Relaxed point defects in TaWN (P4/nmm)

Each is one defect in a periodic cell, named by the atoms that it adds and removes. Nearby atoms may have rearranged, and its site needn't be the most stable one. Unless it was free, the lattice is the bulk crystal's, which may come from another functional.

O in place of one N atom (N19OTa20W20), relaxed in r2SCAN:
60
Lattice="-9.2427 -3.0809 0 -3.0809 9.2427 0 6.1618 -3.0809 -7.8509" pbc="T T T"
N -3.85 -3.85 -6.894
N -0.769 -3.853 -6.894
N -3.851 -0.77 -6.894
N -0.76 -0.76 -6.9
N 2.3 -0.76 -6.9
N -3.853 2.31 -6.894
N -0.76 2.3 -6.9
N 2.3 2.3 -6.9
N -0.77 5.392 -6.894
N 2.31 5.393 -6.894
Ta 0.771 -2.312 -6.552
Ta -2.312 0.77 -6.552
Ta 3.853 0.771 -6.552
Ta -5.392 3.851 -6.555
Ta 0.77 3.853 -6.552
Ta -2.31 -2.31 -6.548
Ta 3.85 -2.31 -6.548
Ta -5.392 0.769 -6.548
Ta 0.77 0.77 -6.492
Ta -2.31 3.851 -6.548
W -3.847 -3.855 -4.708
W -6.931 -0.764 -4.708
W -3.851 -0.77 -4.709
W -0.771 -0.777 -4.708
W 2.317 -0.771 -4.708
W -6.928 2.315 -4.708
W -3.855 2.314 -4.708
W -0.777 2.312 -4.708
W -3.855 5.388 -4.708
W -0.77 5.392 -4.709
W -5.394 -2.308 -3.149
W -2.311 -2.316 -3.143
W -5.391 0.775 -3.143
W -2.309 0.767 -3.149
W 0.77 0.77 -3.148
W 0.767 3.849 -3.149
W -8.468 3.85 -3.143
W -5.392 3.851 -3.135
W -2.316 3.852 -3.143
W -2.308 6.934 -3.149
Ta -6.922 -0.776 -1.302
Ta -3.851 -0.77 -1.292
Ta -0.78 -0.765 -1.302
Ta -10.013 2.311 -1.292
Ta -6.983 2.264 -1.312
Ta -3.804 2.26 -1.312
Ta -0.765 2.321 -1.302
Ta -10.018 5.381 -1.302
Ta -6.979 5.442 -1.312
Ta -3.801 5.438 -1.312
N -8.472 -2.311 -0.965
N -5.398 -2.315 -0.957
N -8.468 0.763 -0.957
N -5.391 0.786 -0.957
N -2.304 0.774 -0.957
N -8.457 3.851 -0.957
N -2.326 3.852 -0.957
N -5.392 6.917 -0.957
N -2.315 6.939 -0.957
O -5.392 3.851 -0.921
